Relaxed structures: P63mc BeO(11-20) on P42/mnm MgF2(100)

2 cells of BeO(11-20) on 3 of MgF2(100), with [1-100] along [010]; the film is strained by +4.0% and −1.5% in the plane and −0.1% along its normal. The learned potential PET-MAD placed the film on the substrate, for up to three pairs of terminations. DFT then relaxed up to 6 Å on each side of the interface, with the rest of the substrate held and the rest of the film rigid, and the same atoms of each slab alone.

The interface (48 Be, 48 F, 24 Mg and 48 O atoms), relaxed in r2SCAN+rVV10:
168
Lattice="0 4.5863 0 -9.08 0 0 0 0 48" pbc="T T F"
F -6.054 1.638 7.026
F -3.028 1.638 7.026
F -0.001 1.638 7.026
Mg -7.567 2.237 8.008
Mg -4.541 2.237 8.008
Mg -1.514 2.237 8.008
F -6.054 3.308 8.855
F -3.027 3.308 8.855
F 0 3.308 8.855
F -7.567 0.953 9.468
F -4.541 0.953 9.468
F -1.514 0.953 9.468
Mg -6.054 0.003 10.346
Mg -3.027 0.003 10.346
Mg -0.001 0.003 10.346
F -7.567 3.659 11.235
F -4.54 3.659 11.235
F -1.514 3.659 11.235
F -6.053 1.375 11.756
F -3.027 1.375 11.756
F 0 1.375 11.756
Mg -7.567 2.293 12.656
Mg -4.54 2.293 12.656
Mg -1.513 2.293 12.656
F -6.053 3.198 13.561
F -3.027 3.198 13.561
F 0 3.198 13.561
F -7.567 0.905 14.044
F -4.54 0.905 14.044
F -1.513 0.905 14.044
Mg -6.053 0 14.949
Mg -3.027 0 14.949
Mg 0 0 14.949
F -7.567 3.682 15.854
F -4.54 3.682 15.854
F -1.513 3.682 15.854
F -6.053 1.388 16.337
F -3.027 1.388 16.337
F 0 1.388 16.337
Mg -7.567 2.293 17.242
Mg -4.54 2.293 17.242
Mg -1.513 2.293 17.242
F -6.053 3.198 18.147
F -3.027 3.198 18.147
F 0 3.198 18.147
F -7.567 0.905 18.631
F -4.54 0.905 18.631
F -1.513 0.905 18.631
Mg -6.053 0 19.535
Mg -3.027 0 19.535
Mg 0 0 19.535
F -7.574 3.668 20.432
F -4.544 3.657 20.416
F -1.501 3.667 20.432
F -0.005 1.371 20.946
F -6.048 1.364 20.966
F -3.025 1.368 20.962
Mg -7.548 2.277 21.808
Mg -1.535 2.288 21.828
Mg -4.54 2.333 21.875
F -6.085 3.302 22.701
F -3.014 3.323 22.67
F -9.066 3.151 22.782
F -4.504 1.034 23.29
F -7.684 1 23.399
F -1.412 1.033 23.444
Mg -2.922 4.577 24.209
Mg -6.288 4.515 24.261
Mg -9.056 2.154 24.41
F -7.179 2.858 25.013
F -1.925 2.993 24.965
F -4.623 4.211 25.161
O -2.622 0.643 26.24
O -7.119 0.553 26.254
O -0.278 1.943 26.344
Be -6.488 2.061 26.329
Be -1.948 2.079 26.314
Be -4.255 0.599 26.407
O -4.934 1.99 26.378
Be -8.612 0.641 26.632
Be -2.046 4.399 27.541
Be -8.791 2.821 27.635
O -7.122 2.837 27.635
Be -4.306 2.806 27.581
O -2.566 2.863 27.589
O -0.295 4.325 27.624
Be -6.506 4.353 27.602
O -4.845 4.338 27.673
O -2.567 0.548 28.945
Be -2.019 2.087 28.948
Be -8.816 0.53 29.016
O -7.119 0.535 28.958
Be -4.28 0.534 28.984
Be -6.53 2.071 28.972
O -4.84 2.065 28.993
O -0.298 2.061 28.972
Be -8.813 2.826 30.313
O -7.115 2.829 30.311
Be -4.277 2.83 30.308
O -2.57 2.833 30.301
Be -6.541 4.361 30.307
O -4.843 4.363 30.322
Be -2.016 4.368 30.293
O -0.305 4.359 30.315
O -7.114 0.535 31.65
O -2.574 0.535 31.65
Be -6.545 2.07 31.65
O -4.844 2.073 31.65
Be -2.005 2.07 31.65
O -0.304 2.073 31.65
Be -8.815 0.538 31.65
Be -4.274 0.538 31.65
Be -8.815 2.831 32.993
O -7.114 2.828 32.993
Be -4.274 2.831 32.993
O -2.574 2.828 32.993
Be -6.545 4.363 32.993
O -4.844 4.366 32.993
Be -2.005 4.363 32.993
O -0.304 4.366 32.993
Be -8.815 0.538 34.336
O -7.114 0.535 34.336
Be -4.274 0.538 34.336
O -2.574 0.535 34.336
Be -6.545 2.07 34.336
O -4.844 2.073 34.336
Be -2.005 2.07 34.336
O -0.304 2.073 34.336
Be -8.815 2.831 35.679
O -7.114 2.828 35.679
Be -4.274 2.831 35.679
O -2.574 2.828 35.679
Be -6.545 4.363 35.679
O -4.844 4.366 35.679
Be -2.005 4.363 35.679
O -0.304 4.366 35.679
Be -8.815 0.538 37.022
O -7.114 0.535 37.022
Be -4.274 0.538 37.022
O -2.574 0.535 37.022
Be -6.545 2.07 37.022
O -4.844 2.073 37.022
Be -2.005 2.07 37.022
O -0.304 2.073 37.022
Be -8.813 2.835 38.341
Be -4.273 2.835 38.341
Be -6.543 4.36 38.341
Be -2.003 4.36 38.341
O -7.111 2.824 38.356
O -2.571 2.824 38.356
O -4.84 4.371 38.357
O -0.3 4.371 38.357
O -7.114 0.536 39.716
O -2.574 0.536 39.716
Be -8.821 0.553 39.744
Be -4.281 0.553 39.744
Be -6.551 2.057 39.744
O -4.843 2.072 39.716
Be -2.011 2.057 39.744
O -0.303 2.072 39.716
Be -8.686 3.001 40.819
Be -4.146 3.001 40.819
Be -6.417 4.195 40.821
Be -1.877 4.195 40.821
O -7.167 2.867 40.995
O -2.627 2.867 40.995
O -4.897 4.33 40.997
O -0.357 4.33 40.997

The strained slab of P63mc BeO(11-20) alone (48 Be and 48 O atoms), relaxed in r2SCAN+rVV10:
96
Lattice="0 4.5863 0 -9.08 0 0 0 0 28" pbc="T T F"
O -7.165 0.575 6.659
O -2.625 0.575 6.659
O -4.895 2.036 6.66
O -0.355 2.036 6.66
Be -8.685 0.708 6.831
Be -4.145 0.708 6.831
Be -6.415 1.903 6.83
Be -1.875 1.903 6.83
Be -8.824 2.847 7.907
O -7.112 2.83 7.94
Be -4.284 2.847 7.907
O -2.572 2.83 7.94
Be -6.554 4.351 7.907
O -4.842 4.368 7.94
Be -2.014 4.351 7.907
O -0.302 4.368 7.94
Be -8.815 0.541 9.317
O -7.11 0.533 9.305
Be -4.275 0.542 9.317
O -2.57 0.533 9.305
Be -6.545 2.069 9.317
O -4.84 2.078 9.305
Be -2.005 2.069 9.317
O -0.3 2.078 9.305
Be -8.816 2.833 10.64
O -7.113 2.83 10.643
Be -4.276 2.833 10.64
O -2.573 2.83 10.643
Be -6.546 4.364 10.64
O -4.843 4.367 10.643
Be -2.006 4.364 10.64
O -0.302 4.367 10.644
Be -8.813 0.54 11.983
O -7.113 0.537 11.982
Be -4.274 0.54 11.983
O -2.573 0.537 11.982
Be -6.544 2.071 11.983
O -4.843 2.075 11.983
Be -2.004 2.071 11.983
O -0.303 2.075 11.983
Be -8.813 2.833 13.326
O -7.113 2.83 13.326
Be -4.274 2.833 13.326
O -2.573 2.83 13.326
Be -6.544 4.364 13.326
O -4.843 4.368 13.326
Be -2.004 4.364 13.326
O -0.303 4.368 13.326
Be -8.813 0.54 14.669
O -7.113 0.537 14.669
Be -4.274 0.54 14.669
O -2.573 0.537 14.669
Be -6.544 2.071 14.669
O -4.843 2.075 14.669
Be -2.004 2.071 14.669
O -0.303 2.075 14.669
Be -8.813 2.833 16.012
O -7.113 2.83 16.012
Be -4.274 2.833 16.012
O -2.573 2.83 16.012
Be -6.544 4.364 16.012
O -4.843 4.368 16.012
Be -2.004 4.364 16.012
O -0.303 4.368 16.012
Be -8.813 0.54 17.355
O -7.113 0.537 17.355
Be -4.274 0.54 17.355
O -2.573 0.537 17.355
Be -6.544 2.071 17.355
O -4.843 2.075 17.355
Be -2.004 2.071 17.355
O -0.303 2.075 17.355
Be -8.812 2.837 18.674
O -7.11 2.826 18.689
Be -4.272 2.837 18.674
O -2.57 2.826 18.689
Be -6.542 4.362 18.674
O -4.839 4.372 18.69
Be -2.002 4.362 18.674
O -0.299 4.372 18.69
O -7.113 0.538 20.049
O -2.573 0.538 20.049
O -4.843 2.074 20.049
O -0.302 2.074 20.049
Be -8.82 0.554 20.077
Be -4.28 0.554 20.077
Be -6.55 2.058 20.077
Be -2.01 2.058 20.077
Be -8.685 3.003 21.152
Be -4.145 3.003 21.152
Be -6.416 4.197 21.154
Be -1.876 4.197 21.154
O -7.166 2.869 21.328
O -2.626 2.869 21.328
O -4.896 4.332 21.33
O -0.356 4.332 21.33
